Relaxed surfaces of WZr15N16O9 (R3)

Miller indices refer to the conventional cell with roughly a = 14.5 Å, c = 8.8 Å. A slab's termination, or an adsorbate's site, needn't be the most stable one. Unless it was free, the lattice is the bulk crystal's, which may come from another functional.

A (40-41) slab (64 N, 36 O, 4 W and 60 Zr atoms), relaxed in r2SCAN with the first 73 atoms held:
164
Lattice="14.4036 0 0 7.133 12.5134 0 0 0 25.9633" pbc="T T F"
N 7.162 0.287 10.729
O 14.053 6.037 10.73
N 11.107 6.169 10.833
O 5.598 2.861 10.906
N 19.861 9.714 10.859
N 3.831 -0.001 10.977
O 12.204 9.387 10.967
O 8.884 9.669 11.004
O 21.367 12.247 11.018
W 15.178 8.819 11.192
Zr 12.736 11.382 11.243
Zr 16.156 11.75 11.241
Zr 10.524 8.204 11.287
Zr 14.165 1.927 11.404
Zr 9.298 5.046 11.362
Zr 8.959 11.812 11.423
Zr 10.783 1.958 11.513
Zr 7.041 8.376 11.482
Zr 3.562 2.092 11.655
Zr 7.497 2.136 11.708
Zr 12.618 4.921 11.74
Zr 5.317 4.984 11.72
Zr 15.925 5.293 11.683
Zr 18.209 8.573 11.743
Zr 19.506 11.655 11.736
O 8.733 7.184 11.908
N 3.343 4.219 12.038
N 5.431 7.109 11.992
N 16.208 7.463 12.034
N 1.664 1.355 12.213
N 14.608 10.33 12.192
N 14.467 3.852 12.299
N 7.343 4.378 12.386
N 9.203 1.006 12.54
O 10.929 3.822 12.497
O 17.733 10.721 12.522
N 12.523 1.185 12.56
N 10.86 8.42 13.409
O 12.425 11.473 13.404
N 9.461 5.497 13.546
N 9.064 11.367 13.491
O 6.886 1.872 13.681
N 7.128 8.636 13.681
N 3.94 2.005 13.785
N 12.693 5.549 13.81
O 5.037 5.223 13.918
N 18.2 8.348 13.929
O 19.967 11.21 13.858
O 16.121 5.504 13.956
O 14.199 8.082 13.97
W 8.01 4.654 14.143
Zr 3.356 4.039 14.239
Zr 5.568 7.218 14.194
Zr 8.989 7.585 14.192
Zr 2.131 0.882 14.314
Zr 14.277 4.211 14.433
Zr 16.195 7.647 14.374
Zr 14.131 10.276 14.356
Zr 10.749 10.307 14.465
Zr 8.758 1.128 14.635
Zr 17.931 10.441 14.607
Zr 5.451 0.756 14.692
Zr 12.553 0.82 14.672
Zr 11.041 4.409 14.695
Zr 12.339 7.491 14.688
Zr 7.462 10.485 14.66
N 12.668 2.944 14.944
O 15.969 3.02 14.859
N 10.579 0.055 14.99
N 9.041 3.298 14.986
N 7.44 6.165 15.144
N 16.033 9.704 15.165
N 14.433 12.2 15.251
N 2.022 0.83 7.283
N 3.58 4.202 7.58
O 5.38 7.272 7.609
N 16.239 7.293 7.717
O 12.045 1.178 7.775
O 7.038 4.083 7.887
N 14.292 4.28 7.89
N 18.271 10.406 7.937
O 7.089 10.814 7.965
O 8.887 1.348 8.11
N 5.53 1.357 8.089
N 10.942 4.154 8.113
O 12.651 7.07 8.152
W 0.769 0.124 8.31
Zr 17.724 12.401 8.328
Zr 12.709 3.023 8.372
Zr 16.177 3.421 8.386
Zr 17.894 6.151 8.355
Zr 8.994 3.485 8.521
Zr 16.606 9.207 8.504
Zr 7.101 0.19 8.628
Zr 6.804 6.104 8.564
Zr 5.107 3.335 8.656
Zr 14.642 6.258 8.66
Zr 5.367 9.159 8.696
O 15.807 11.278 8.675
Zr 3.855 0.323 8.771
Zr 10.834 6.167 8.767
Zr 12.491 9.094 8.939
Zr 8.674 9.571 8.939
N 12.617 11.195 8.923
N 10.432 8.432 9.012
N 14.685 1.726 9.243
N 8.828 5.56 9.309
N 7.271 8.156 9.318
N 9.168 11.655 9.265
O 3.308 2.269 9.503
O 18.168 8.048 9.509
N 14.477 8.551 9.496
N 16.352 5.16 9.578
N 5.296 5.346 9.633
N 10.851 0.071 10.398
O 12.472 3.084 10.447
N 9.093 3.022 10.553
N 16.632 9.697 10.588
N 0.186 0.265 15.361
O 10.883 12.184 15.432
O 10.498 6.585 15.482
N 9.185 9.334 15.485
N 12.496 9.54 15.487
O 5.223 7.31 16.312
N 3.6 4.251 16.403
N 16.329 7.184 16.375
O 6.805 10.206 16.54
N 2.39 1.444 16.605
N 14.299 4.527 16.559
N 5.648 1.334 16.663
N 18.381 10.449 16.679
O 7.035 3.868 16.804
O 12.727 6.987 16.751
N 11.082 4.186 16.873
O 12.117 1.072 16.966
Zr 12.832 3.053 17.028
W 0.924 0.556 17.132
O 8.915 1.384 17.053
Zr 8.998 3.551 17.147
Zr 17.683 12.327 17.078
Zr 16.044 3.532 17.223
Zr 16.383 9.232 17.315
Zr 14.256 12.412 17.296
Zr 6.99 6.11 17.444
Zr 5.102 3.37 17.533
Zr 10.656 6.441 17.48
Zr 14.776 6.506 17.497
Zr 5.434 8.935 17.459
Zr 3.969 0.278 17.646
Zr 3.54 6.137 17.645
Zr 12.603 9.239 17.582
Zr 8.77 9.474 17.565
O 15.995 11.321 17.861
N 14.563 2.045 17.982
N 8.921 5.454 17.992
N 10.618 8.452 18.007
N 12.65 11.328 17.954
N 8.982 11.633 17.966
N 7.235 8.135 18.128
N 14.552 8.569 18.081
O 18.015 8.254 18.298
N 5.325 5.295 18.364
N 16.23 5.29 18.396
O 4.082 2.008 18.671

A (0001) slab (64 N, 36 O, 4 W and 60 Zr atoms), relaxed in r2SCAN with the first 75 atoms held:
164
Lattice="14.4723 0 0 7.2361 12.5333 0 0 0 25.8771" pbc="T T F"
N 7.572 0.037 10.651
N 3.483 5.957 10.651
N 10.654 6.539 10.651
N 10.535 0 10.801
N 1.969 3.41 10.801
O 14.833 6.04 10.831
N 9.205 9.123 10.801
O 12.287 9.2 10.831
O 16.297 9.826 10.831
Zr 5.712 1.082 11.226
Zr 10.679 4.406 11.226
Zr 5.317 7.046 11.226
Zr 12.737 6.999 11.199
Zr 16.515 7.532 11.199
Zr 14.165 10.536 11.199
Zr 14.492 4.066 11.501
Zr 10.748 10.483 11.501
Zr 18.177 10.517 11.501
Zr 12.388 0.883 11.614
Zr 1.806 1.364 11.614
N 14.472 8.356 11.585
Zr 7.514 10.287 11.614
Zr 9.023 1.255 11.658
Zr 3.812 4.092 11.658
Zr 8.874 7.186 11.658
N 14.226 1.965 11.95
N 20.13 11.338 11.95
N 9.061 11.764 11.95
N 12.547 4.979 12.045
N 18.359 8.376 12.045
N 12.511 11.711 12.045
O 3.897 1.859 12.161
O 10.914 2.445 12.161
O 6.898 8.229 12.161
O 7.091 1.969 12.511
O 9.222 5.156 12.511
O 5.396 5.408 12.511
W 14.472 8.356 13.366
N 16.065 7.324 13.451
N 12.782 7.492 13.451
N 14.569 10.251 13.451
N 14.808 4.215 13.584
N 10.719 10.135 13.584
N 17.89 10.716 13.584
N 9.205 0.768 13.735
N 3.298 4.177 13.735
N 9.205 7.588 13.735
O 12.287 0.845 13.764
O 1.824 1.47 13.764
O 7.597 10.218 13.764
Zr 14.165 2.181 14.132
Zr 19.974 11.176 14.132
Zr 9.279 11.709 14.132
Zr 12.948 5.26 14.159
Zr 17.915 8.584 14.159
Zr 12.553 11.223 14.159
Zr 10.748 2.128 14.435
Zr 3.705 2.162 14.435
Zr 7.256 8.244 14.435
N 0 0 14.518
Zr 7.514 1.931 14.547
Zr 5.152 5.06 14.547
Zr 9.043 5.541 14.547
Zr 16.259 5.433 14.591
Zr 11.048 8.27 14.591
Zr 16.11 11.364 14.591
N 5.658 2.982 14.883
N 9.061 3.408 14.883
N 6.99 6.143 14.883
N 3.886 0.021 14.979
N 12.511 3.355 14.979
N 5.311 9.157 14.979
O 11.133 6.037 15.094
O 18.15 6.623 15.094
O 14.134 12.407 15.094
O 7.029 1.606 7.517
O 9.567 5.284 7.517
O 5.113 5.643 7.517
N 14.492 1.76 7.553
N 8.75 11.636 7.553
N 20.174 11.67 7.553
N 10.868 1.853 7.781
N 3.407 2.195 7.781
N 7.433 8.486 7.781
N 16.414 5.001 7.995
N 10.596 8.351 7.995
N 16.406 11.714 7.995
W 0 0 8.158
Zr 5.411 2.561 8.276
Zr 9.549 3.405 8.276
Zr 6.749 6.567 8.276
Zr 3.184 0.26 8.431
Zr 12.655 2.628 8.431
N 7.236 4.178 8.384
Zr 5.869 9.646 8.431
Zr 16.105 3.077 8.605
Zr 17.977 6.257 8.586
Zr 10.902 6.369 8.586
Zr 9.084 9.581 8.605
Zr 14.537 12.441 8.586
Zr 18.228 12.409 8.605
Zr 14.824 6.072 8.805
Zr 12.318 9.192 8.805
Zr 16.274 9.802 8.805
N 12.939 7.105 8.937
N 16.322 7.653 8.937
N 14.156 10.309 8.937
N 5.173 0.684 9.208
O 14.142 4.026 9.208
N 11.293 4.138 9.208
N 5.242 7.711 9.208
O 18.387 10.234 9.208
O 10.888 10.806 9.208
O 1.624 0.876 9.566
O 12.902 0.969 9.566
O 7.182 10.689 9.566
W 7.236 4.178 10.154
N 8.845 3.166 10.359
N 5.555 3.29 10.359
N 7.308 6.077 10.359
O 14.33 6.202 15.4
O 16.408 9.309 15.4
O 12.679 9.555 15.4
W 0 0 16.301
N 10.728 1.698 16.427
N 14.49 1.886 16.389
N 3.342 2.394 16.427
N 7.638 8.442 16.427
N 8.861 11.575 16.389
N 20.066 11.606 16.389
N 16.491 4.968 16.608
N 10.529 8.301 16.608
N 16.397 11.798 16.608
O 7.665 1.877 16.661
O 5.029 4.957 16.661
O 9.014 5.7 16.661
Zr 5.747 2.893 17.065
Zr 9.093 3.53 17.065
Zr 6.868 6.11 17.065
Zr 11.091 6.262 17.177
Zr 17.976 6.474 17.177
Zr 14.35 12.331 17.177
Zr 3.498 0.412 17.259
Zr 12.366 2.823 17.259
Zr 5.844 9.298 17.259
Zr 15.99 2.942 17.424
Zr 14.691 6.141 17.414
Zr 12.444 9.273 17.414
Zr 9.025 9.748 17.424
Zr 16.281 9.653 17.414
Zr 18.402 12.376 17.424
N 5.421 0.892 17.777
N 10.989 4.249 17.777
N 12.846 7.198 17.764
N 5.298 7.392 17.777
N 16.288 7.525 17.764
N 14.283 10.343 17.764
N 7.236 4.178 17.854
O 14.27 4.17 17.965
O 18.199 10.273 17.965
O 10.948 10.624 17.965
O 12.257 1.148 18.455
O 2.102 1.344 18.455
O 7.349 10.041 18.455

A (11-20) slab (32 N, 18 O, 2 W and 30 Zr atoms), relaxed in r2SCAN with the first 33 atoms held:
82
Lattice="8.7993 0 0 2.9331 8.3556 0 0 0 28.2867" pbc="T T F"
Zr 3.009 2.05 11.35
O 0.735 1.733 11.516
Zr 8.875 6.194 11.543
Zr 6.098 4.263 11.65
O 6.601 6.496 11.735
N 9.419 8.335 11.725
O 2.338 3.333 12.889
Zr 8.987 3.295 12.99
N 3.553 0.823 13.113
N 3.553 7.554 13.149
Zr 5.667 1.31 13.155
O 6.951 2.947 13.234
Zr 2.706 5.535 13.34
N 4.958 5.042 13.385
N 9.323 5.373 13.496
Zr 5.667 7.274 13.551
O 6.601 0.126 14.736
Zr 2.706 1.997 14.767
N 9.323 2.213 14.828
O 6.951 6.387 14.929
Zr 0.076 0.112 15.094
N 3.092 4.178 15.074
W 4.873 4.178 15.074
N 4.958 2.282 15.171
Zr 8.987 6.424 15.352
O 2.338 6.493 15.436
N 5.091 8.318 15.41
Zr 6.098 1.169 16.713
N 4.958 5.209 16.667
O 2.338 2.707 16.899
Zr 8.987 2.814 16.881
N 9.323 4.947 16.899
Zr 6.098 7.101 16.861
N 7.311 0.658 6.655
O 3.767 4.206 7.608
N 6.482 6.311 7.681
O 1.248 1.33 7.759
Zr 8.549 6.054 7.806
W 8.399 0.152 7.853
Zr 5.854 4.276 8.004
N 10.743 6.635 8.078
Zr 3.094 2.237 8.186
N 8.135 4.158 8.165
O 5.261 2.211 8.296
Zr 3.087 5.391 9.315
N 7.78 1.059 9.447
Zr 8.946 2.884 9.6
Zr 6.044 7.02 9.591
O 8.269 7.038 9.588
N 3.465 0.778 9.719
N 2.252 3.342 9.681
N 5.271 4.943 9.808
O 4.007 7.37 9.785
Zr 5.641 0.936 9.884
N 8.168 4.171 11.118
N 2.143 5.964 11.238
N 5.086 2.411 11.334
Zr 11.503 8.117 11.259
N 8.164 0.753 17.058
O 6.956 3.212 17.074
Zr 2.66 4.979 17.07
N 8.162 7.587 17.051
N 5.044 1.855 18.433
N 5.246 8.354 18.448
Zr 5.667 3.987 18.512
N 10.938 6.568 18.609
O 6.613 5.92 18.758
Zr 8.809 6.154 18.753
Zr 2.96 2.054 18.88
O 9.501 2.328 18.909
Zr 0.121 0.124 18.972
N 3.543 4.177 18.958
O 8.198 7.598 20.108
Zr 2.693 5.489 20.225
Zr 6.034 7.58 20.154
Zr 5.656 1.285 20.308
N 6.49 3.376 20.321
N 9.509 4.844 20.324
N 7.821 0.943 20.504
Zr 8.404 2.971 20.544
N 3.518 1.21 20.69
O 4.123 6.973 20.653

A (10-11) slab (32 N, 18 O, 2 W and 30 Zr atoms), relaxed in r2SCAN with the first 34 atoms held:
82
Lattice="8.8554 0 0 -2.9705 8.3424 0 0 0 28.321" pbc="T T F"
N 1.936 3.327 11.515
N 4.014 5.263 11.471
Zr 2.732 7.006 11.541
Zr -0.158 2.876 11.64
N -0.517 4.989 11.66
O 0.609 7.623 11.704
Zr 6.138 5.085 11.818
O 0.801 0.884 11.928
N 3.612 8.286 13.042
Zr 3.24 4.059 13.132
N 3.756 1.923 13.151
O 1.955 5.936 13.239
N -2.262 6.609 13.286
Zr 5.956 1.983 13.411
Zr -0.13 6.243 13.391
Zr 8.654 0.197 13.616
N -0.765 2.332 13.619
O 5.526 4.043 13.599
N 3.889 5.513 14.702
Zr 2.737 7.423 14.859
N -0.679 4.966 14.981
N 2.298 3.425 15.14
N 0.551 7.523 15.067
O 1.092 0.961 15.246
Zr 3.252 1.28 15.161
Zr 6.075 5.602 15.165
N 5.455 1.221 15.315
Zr 0.136 3.034 15.433
O 4.936 7.624 15.414
W 3.299 4.677 16.16
N 5.06 4.241 16.725
Zr 0.115 6.137 16.678
N 2.456 6.245 16.822
N 7.844 1.981 16.902
N 0.915 1.421 7.174
N 5.254 7.496 7.846
N 5.046 0.63 7.87
Zr -0.195 3.414 7.885
N 6.547 3.39 7.943
Zr 3.161 1.491 8.11
O 2.004 3.414 8.228
N -0.51 5.421 8.159
Zr 6.158 5.461 8.159
O 4.11 5.222 8.36
Zr 3.172 7.264 8.401
W 0.378 0.526 8.594
Zr 6.048 1.96 9.337
N 2.112 0.13 9.36
N -0.452 2.035 9.508
N 1.91 6.165 9.741
N 3.969 2.275 9.843
Zr 2.952 4.278 9.786
Zr -0.18 6.382 9.95
O 6.454 6.025 10.037
O 3.56 8.297 10.096
Zr 2.751 1.322 11.361
O 6.444 2.897 11.371
Zr 0.045 0.124 17.029
N -1.927 6.472 17.026
Zr 5.706 2.193 17.12
O 3.54 1.782 17.213
O 0.51 4.174 17.331
Zr 5.779 5.566 18.59
O 0.552 7.187 18.604
N 1.084 1.167 18.712
N 4.92 7.526 18.675
Zr -0.137 2.914 18.795
Zr 2.83 7.079 18.849
N 5.436 0.892 18.906
O 6.609 3.44 19.004
O 3.69 5.071 18.962
Zr 3.217 1.114 19.201
N 0.724 4.241 20.16
N -2.045 6.146 20.241
Zr -2.624 8.268 20.227
Zr 5.925 2.13 20.356
Zr 0.068 6.326 20.377
N 3.891 2.59 20.531
Zr 2.673 4.451 20.55
O 7.874 1.455 20.717
N 2.22 6.483 20.762
O -0.571 8.324 20.793
